Relaxed structures: P63mc PbI2(0001) [4H polytype] on R-3m RbSmS2(10-14)

4 cells of PbI2(0001) on 2 of RbSmS2(10-14), with [1-100] along [1-210]; the film is strained by +4.6% and −1.5% in the plane and −1.8% along its normal. The learned potential PET-MAD placed the film on the substrate, for up to three pairs of terminations. DFT then relaxed up to 6 Å on each side of the interface, with the rest of the substrate held and the rest of the film rigid, and the same atoms of each slab alone.

The interface (32 I, 16 Pb, 12 Rb, 24 S and 12 Sm atoms), relaxed in r2SCAN+rVV10:
96
Lattice="8.2766 0 0 0 9.0048 0 0 0 57.6" pbc="T T F"
Rb 2.074 8.538 7.233
Rb 6.212 8.538 7.233
S 0.002 2.267 7.254
S 4.141 2.267 7.254
Sm 2.068 3.978 7.674
Sm 6.206 3.978 7.674
S 0.002 5.889 7.67
S 4.14 5.889 7.67
S 2.07 4.085 10.301
S 6.208 4.085 10.301
Rb 0.001 1.409 10.408
Rb 4.139 1.409 10.408
Sm -0.001 5.984 10.418
Sm 4.138 5.984 10.418
S 2.069 7.82 10.635
S 6.207 7.82 10.635
S 0 5.892 13.186
S 4.138 5.892 13.186
Rb 2.069 3.299 13.399
Rb 6.207 3.299 13.399
Sm 2.069 7.802 13.399
Sm 6.207 7.802 13.399
S 0 0.707 13.613
S 4.138 0.707 13.613
S 2.069 7.793 16.223
S 6.207 7.793 16.223
Sm 0 0.699 16.437
Sm 4.138 0.699 16.437
Rb 0 5.201 16.437
Rb 4.138 5.201 16.437
S 2.069 2.609 16.65
S 6.207 2.609 16.65
S 0 0.657 19.252
S 4.138 0.658 19.276
Sm 2.068 2.542 19.488
Sm 6.208 2.542 19.488
Rb 2.079 7.096 19.467
Rb 6.199 7.096 19.464
S 0 4.484 19.611
S 4.138 4.481 19.617
S 2.059 2.619 22.279
S 6.214 2.618 22.281
Sm 4.138 4.558 22.312
Sm 8.275 4.57 22.322
Rb 0 8.985 22.492
Rb 4.138 0.032 22.71
S 2.074 6.343 22.682
S 6.199 6.347 22.676
I 4.129 2.5 25.851
I 8.24 4.703 25.864
I 4.118 7.016 25.944
I 0.003 0.235 26.017
Pb 6.793 2.514 27.736
Pb 2.646 4.727 27.716
Pb 6.767 6.965 27.736
Pb 2.72 0.229 27.816
I 5.429 0.22 29.6
I 1.227 2.522 29.584
I 5.337 4.727 29.58
I 1.267 6.975 29.569
I 8.031 0.235 32.851
I 3.892 2.486 32.851
I 8.031 4.738 32.851
I 3.892 6.989 32.851
Pb 5.324 0.237 34.691
Pb 1.186 2.488 34.691
Pb 5.324 4.739 34.691
Pb 1.186 6.99 34.691
I 2.61 0.234 36.531
I 6.749 2.485 36.531
I 2.61 4.736 36.531
I 6.749 6.987 36.531
I 8.16 0.236 39.787
I 4.022 2.487 39.787
I 8.16 4.739 39.787
I 4.022 6.99 39.787
Pb 2.588 0.234 41.627
Pb 6.726 2.486 41.627
Pb 2.588 4.737 41.627
Pb 6.726 6.988 41.627
I 5.303 0.233 43.466
I 1.165 2.484 43.466
I 5.303 4.736 43.466
I 1.165 6.987 43.466
I 7.938 0.233 46.735
I 3.8 2.484 46.735
I 7.938 4.735 46.735
I 3.8 6.986 46.735
Pb 5.238 0.236 48.569
Pb 1.1 2.487 48.569
Pb 5.238 4.738 48.569
Pb 1.1 6.989 48.569
I 2.536 0.231 50.414
I 6.674 2.482 50.414
I 2.536 4.734 50.414
I 6.674 6.985 50.414

The strained slab of P63mc PbI2(0001) [4H polytype] alone (32 I and 16 Pb atoms), relaxed in r2SCAN+rVV10:
48
Lattice="8.2766 0 0 0 9.0048 0 0 0 38.4" pbc="T T F"
I 8.236 0.241 6.933
I 4.098 2.49 6.931
I 8.235 4.743 6.934
I 4.098 6.993 6.933
Pb 2.663 0.244 8.777
Pb 6.8 2.496 8.777
Pb 2.661 4.747 8.777
Pb 6.8 6.999 8.778
I 5.362 0.243 10.615
I 1.224 2.491 10.613
I 5.361 4.744 10.613
I 1.222 6.996 10.612
I 8.002 0.244 13.906
I 3.864 2.495 13.906
I 8.002 4.746 13.906
I 3.864 6.997 13.906
Pb 5.295 0.245 15.746
Pb 1.157 2.497 15.746
Pb 5.295 4.748 15.746
Pb 1.157 6.999 15.746
I 2.582 0.242 17.586
I 6.72 2.493 17.586
I 2.582 4.745 17.586
I 6.72 6.996 17.586
I 8.132 0.245 20.841
I 3.993 2.496 20.841
I 8.132 4.747 20.841
I 3.993 6.998 20.841
Pb 2.559 0.243 22.682
Pb 6.697 2.494 22.682
Pb 2.559 4.745 22.682
Pb 6.697 6.997 22.682
I 5.274 0.242 24.521
I 1.136 2.493 24.521
I 5.274 4.744 24.521
I 1.136 6.995 24.521
I 7.91 0.241 27.79
I 3.771 2.492 27.79
I 7.91 4.744 27.79
I 3.771 6.995 27.79
Pb 5.209 0.244 29.623
Pb 1.071 2.496 29.623
Pb 5.209 4.747 29.623
Pb 1.071 6.998 29.623
I 2.507 0.24 31.468
I 6.646 2.491 31.468
I 2.507 4.742 31.468
I 6.646 6.994 31.468
